Relaxed crystal structures

SrH2 (Pnma), relaxed in r2SCAN+rVV10:
{"group": "Pnma", "cell": {"a": 6.31, "b": 3.827, "c": 7.274}, "sites": [["Sr", "4c", 0.2394, 0.25, 0.1121], ["H", "4c", 0.3543, 0.25, 0.4283], ["H", "4c", 0.9732, 0.25, 0.6788]]}

Sr2H3I (P-3m1), relaxed in r2SCAN+rVV10:
{"group": "P-3m1", "cell": {"a": 4.213, "c": 7.607}, "sites": [["Sr", "2d", "1/3", "2/3", 0.1794], ["H", "2d", "1/3", "2/3", 0.8554], ["H", "1a", 0, 0, 0], ["I", "1b", 0, 0, 0.5]]}

SrHI (P4/nmm), relaxed in r2SCAN+rVV10:
{"group": "P4/nmm", "origin": 2, "cell": {"a": 4.303, "c": 8.381}, "sites": [["Sr", "2c", 0.25, 0.25, 0.1551], ["H", "2a", 0.75, 0.25, 0], ["I", "2c", 0.25, 0.25, 0.6679]]}

Sr(SH)2 (R-3m), relaxed in r2SCAN:
{"group": "R-3m", "cell": {"a": 4.893, "c": 16.01}, "sites": [["Sr", "3a", 0, 0, 0], ["S", "6c", 0, 0, 0.257], ["H", "6c", 0, 0, 0.3414]]}

SrSiH6 (R-3m), relaxed in r2SCAN+rVV10:
{"group": "R-3m", "cell": {"a": 6.551, "c": 6.204}, "sites": [["Sr", "3a", 0, 0, 0], ["Si", "3b", 0, 0, 0.5], ["H", "18h", 0.1123, 0.8877, 0.6532]]}

SrSiH6 (R-3), relaxed in r2SCAN+rVV10:
{"group": "R-3", "cell": {"a": 6.487, "c": 6.203}, "sites": [["Sr", "3a", 0, 0, 0], ["Si", "3b", 0, 0, 0.5], ["H", "18f", 0.1559, 0.9344, 0.6527]]}

Sr2H2Te (P-3m1), relaxed in r2SCAN:
{"group": "P-3m1", "cell": {"a": 4.47, "c": 7.359}, "sites": [["Sr", "2d", "1/3", "2/3", 0.2257], ["H", "2d", "1/3", "2/3", 0.8874], ["Te", "1b", 0, 0, 0.5]]}

Sr2H2Se (I4/mmm), relaxed in r2SCAN:
{"group": "I4/mmm", "cell": {"a": 3.965, "c": 12.884}, "sites": [["Sr", "4e", 0, 0, 0.3617], ["H", "4d", 0, 0.5, 0.25], ["Se", "2a", 0, 0, 0]]}

SrHI (Pnma), relaxed in r2SCAN+rVV10:
{"group": "Pnma", "cell": {"a": 7.763, "b": 4.247, "c": 9.767}, "sites": [["Sr", "4c", 0.1887, 0.25, 0.0736], ["H", "4c", 0.8838, 0.25, 0.0264], ["I", "4c", 0.4877, 0.25, 0.8164]]}

SrHI (P-6m2), relaxed in r2SCAN+rVV10:
{"group": "P-6m2", "cell": {"a": 4.238, "c": 4.857}, "sites": [["Sr", "1a", 0, 0, 0], ["H", "1c", "1/3", "2/3", 0], ["I", "1f", "2/3", "1/3", 0.5]]}

SrZnH4 (Cmc21), relaxed in r2SCAN:
{"group": "Cmc2_1", "cell": {"a": 4.037, "b": 12.47, "c": 5.469}, "sites": [["Sr", "4a", 0.5, 0.3686, 0.46], ["Zn", "4a", 0, 0.397, -0.0329], ["H", "4a", 0, 0.3202, 0.7207], ["H", "4a", 0, 0.3117, 0.198], ["H", "4a", 0, 0.4766, 0.4056], ["H", "4a", 0.5, 0.4127, -0.0018]]}

SrZnH4 (I41/a), relaxed in r2SCAN:
{"group": "I4_1/a", "origin": 2, "cell": {"a": 4.937, "c": 12.237}, "sites": [["Sr", "4b", 0, 0.25, 0.625], ["Zn", "4a", 0, 0.25, 0.125], ["H", "16f", 0.0885, -0.0138, 0.1979]]}
